Relaxed structures from a DFT study of these cases:
- Zn in place of one Si atom in the top plane of the Si-terminated C54-TiSi2(111) surface; axes a < b < c
- Zn in place of one Si atom 0.6 Å below the Si-terminated C54-TiSi2(111) surface; axes a < b < c
- Zn in place of one Si atom 3.1 Å below the Si-terminated C54-TiSi2(111) surface; axes a < b < c
- Zn in place of one Si atom 4.4 Å below the Si-terminated C54-TiSi2(111) surface; axes a < b < c

They can include metastable forms, forms that only their symmetry keeps from distorting, and reference structures, such as a clean host or a free molecule. Many lattices were held, and may come from another functional. Learned potentials proposed many of the starting structures, and made any amorphous part.

A slab (35 Si, 18 Ti and 1 Zn atoms), relaxed in rev-vdW-DF2 with the first 15 atoms held:
54
Lattice="7.6399 0 0 -3.5942 8.9087 0 0 0 24.4" pbc="T T F"
Si 1.923 2.756 5.5
Si -1.822 5.725 5.5
Si 2.073 8.695 5.5
Si 4.988 2.775 6.434
Si 1.243 5.744 6.434
Si -2.502 8.714 6.434
Ti 3.425 0.784 6.756
Ti -0.319 3.754 6.756
Ti 3.576 6.724 6.756
Ti 6.49 0.804 7.689
Ti 2.746 3.773 7.689
Ti -0.999 6.743 7.689
Si 1.183 1.783 8.011
Si 5.079 4.752 8.011
Si 1.334 7.722 8.011
Si 4.257 1.82 8.93
Si 0.51 4.799 8.927
Si 4.409 7.765 8.93
Si -1.11 2.86 9.21
Si 2.788 5.828 9.212
Si -0.957 8.793 9.221
Si 1.948 2.851 10.142
Si 2.1 8.796 10.139
Si -1.81 5.845 10.152
Ti 0.392 0.867 10.498
Ti 4.28 3.83 10.499
Ti 0.538 6.805 10.502
Ti 3.438 0.897 11.425
Ti -0.312 3.883 11.411
Ti 3.59 6.85 11.42
Si 5.784 1.846 11.72
Si 2.04 4.807 11.715
Si -1.705 7.813 11.779
Si 1.231 1.909 12.703
Si 5.123 4.867 12.691
Si 1.391 7.855 12.697
Si 3.508 2.918 12.984
Si -0.247 5.9 12.98
Si 3.667 8.879 12.983
Si -1.044 2.972 13.748
Si 2.827 5.919 13.731
Si -0.884 8.876 13.928
Ti 5.051 0.989 14.298
Ti -2.484 6.876 14.338
Ti 1.277 3.949 14.351
Ti 0.443 1.044 15.136
Ti 4.349 3.952 15.135
Ti 0.636 6.927 15.11
Si 2.811 1.932 15.49
Si -0.981 5.064 15.488
Si 2.918 8.039 15.488
Si 6.478 2.72 16.111
Si 2.75 5.687 16.088
Zn -1.317 8.457 16.468

A slab (35 Si, 18 Ti and 1 Zn atoms), relaxed in rev-vdW-DF2 with the first 15 atoms held:
54
Lattice="7.6399 0 0 -3.5942 8.9087 0 0 0 24.4" pbc="T T F"
Si 1.923 2.756 5.5
Si -1.822 5.725 5.5
Si 2.073 8.695 5.5
Si 4.988 2.775 6.434
Si 1.243 5.744 6.434
Si -2.502 8.714 6.434
Ti 3.425 0.784 6.756
Ti -0.319 3.754 6.756
Ti 3.576 6.724 6.756
Ti 6.49 0.804 7.689
Ti 2.746 3.773 7.689
Ti -0.999 6.743 7.689
Si 1.183 1.783 8.011
Si 5.079 4.752 8.011
Si 1.334 7.722 8.011
Si 4.261 1.823 8.928
Si 0.513 4.801 8.929
Si 4.407 7.766 8.928
Si -1.106 2.856 9.21
Si 2.79 5.831 9.215
Si -0.955 8.795 9.215
Si 1.942 2.854 10.135
Si -1.8 5.833 10.139
Si 2.096 8.798 10.145
Ti 0.387 0.857 10.507
Ti 4.279 3.838 10.494
Ti 0.543 6.808 10.514
Ti 3.444 0.902 11.416
Ti -0.311 3.882 11.405
Ti 3.586 6.854 11.43
Si 5.784 1.846 11.722
Si 2.036 4.815 11.727
Si -1.709 7.787 11.738
Si 1.237 1.912 12.675
Si 5.124 4.88 12.684
Si 1.391 7.851 12.742
Si 3.508 2.942 12.96
Si -0.232 5.898 12.986
Si 3.664 8.866 13.048
Si -1.048 2.962 13.743
Si 2.698 0.004 13.767
Si 2.832 5.903 13.759
Ti 5.02 1.014 14.31
Ti 1.282 3.9 14.329
Ti -2.44 6.892 14.334
Ti 0.503 1.111 15.121
Ti 4.362 3.978 15.124
Ti 0.583 6.923 15.162
Si 2.811 2.048 15.467
Si -0.96 5.015 15.453
Zn 2.964 8.069 15.729
Si 6.416 2.673 16.111
Si 2.69 5.656 16.094
Si -1.104 8.602 16.117

A slab (35 Si, 18 Ti and 1 Zn atoms), relaxed in rev-vdW-DF2 with the first 15 atoms held:
54
Lattice="7.6399 0 0 -3.5942 8.9087 0 0 0 24.4" pbc="T T F"
Si 1.923 2.756 5.5
Si -1.822 5.725 5.5
Si 2.073 8.695 5.5
Si 4.988 2.775 6.434
Si 1.243 5.744 6.434
Si -2.502 8.714 6.434
Ti 3.425 0.784 6.756
Ti -0.319 3.754 6.756
Ti 3.576 6.724 6.756
Ti 6.49 0.804 7.689
Ti 2.746 3.773 7.689
Ti -0.999 6.743 7.689
Si 1.183 1.783 8.011
Si 5.079 4.752 8.011
Si 1.334 7.722 8.011
Si 4.255 1.83 8.927
Si 0.507 4.796 8.925
Si 4.41 7.763 8.927
Si -1.106 2.856 9.219
Si 2.784 5.819 9.196
Si -0.951 8.794 9.222
Si 1.952 2.858 10.145
Si -1.803 5.833 10.148
Si 2.11 8.786 10.172
Ti 0.398 0.878 10.486
Ti 4.285 3.843 10.507
Ti 0.531 6.803 10.504
Ti 3.435 0.908 11.43
Ti -0.313 3.875 11.427
Ti 3.567 6.806 11.375
Si 5.782 1.836 11.731
Si 2.024 4.811 11.716
Si -1.761 7.804 11.739
Si 1.257 1.934 12.723
Si 5.149 4.892 12.703
Si 1.369 7.861 12.701
Si 3.516 2.943 13.001
Si -0.233 5.92 12.996
Zn 3.693 8.876 13.015
Si 2.866 5.948 13.726
Si -1.011 2.891 13.767
Si -0.956 8.897 13.755
Ti 4.971 0.986 14.404
Ti 1.297 3.965 14.36
Ti -2.433 6.869 14.428
Ti 4.399 4.024 15.135
Ti 0.518 1.096 15.234
Ti 0.637 6.96 15.155
Si 2.984 8.07 15.38
Si 2.812 2.154 15.52
Si -0.917 5.06 15.505
Si 6.468 2.748 16.137
Si 2.786 5.756 16.095
Si -0.925 8.72 16.114

A slab (35 Si, 18 Ti and 1 Zn atoms), relaxed in rev-vdW-DF2 with the first 15 atoms held:
54
Lattice="7.6399 0 0 -3.5942 8.9087 0 0 0 24.4" pbc="T T F"
Si 1.923 2.756 5.5
Si -1.822 5.725 5.5
Si 2.073 8.695 5.5
Si 4.988 2.775 6.434
Si 1.243 5.744 6.434
Si -2.502 8.714 6.434
Ti 3.425 0.784 6.756
Ti -0.319 3.754 6.756
Ti 3.576 6.724 6.756
Ti 6.49 0.804 7.689
Ti 2.746 3.773 7.689
Ti -0.999 6.743 7.689
Si 1.183 1.783 8.011
Si 5.079 4.752 8.011
Si 1.334 7.722 8.011
Si 4.25 1.822 8.923
Si 4.393 7.757 8.935
Si 0.517 4.792 8.951
Si -1.103 2.839 9.204
Si -0.97 8.805 9.209
Si 2.783 5.797 9.284
Si 1.935 2.865 10.144
Si -1.807 5.837 10.139
Si 2.1 8.8 10.138
Ti 0.394 0.855 10.515
Ti 4.321 3.812 10.501
Ti 0.513 6.844 10.481
Ti 3.436 0.911 11.425
Ti -0.377 3.854 11.403
Ti 3.624 6.898 11.437
Si 5.776 1.827 11.737
Zn 2.015 4.814 11.742
Si -1.691 7.79 11.74
Si 1.24 1.975 12.694
Si 5.123 4.908 12.7
Si 1.413 7.838 12.698
Si 3.511 2.956 13.003
Si -0.165 5.871 12.978
Si 3.687 8.891 13.009
Si -1.053 2.959 13.759
Si 2.868 5.901 13.763
Si -0.881 8.892 13.766
Ti 5.032 0.966 14.371
Ti -2.454 6.917 14.371
Ti 1.277 3.919 14.467
Ti 0.49 1.024 15.158
Ti 4.378 3.986 15.167
Ti 0.633 6.972 15.152
Si 2.814 2.07 15.49
Si -0.95 5.07 15.48
Si 2.953 8.024 15.481
Si 6.523 2.741 16.12
Si 2.766 5.708 16.126
Si -0.996 8.655 16.129
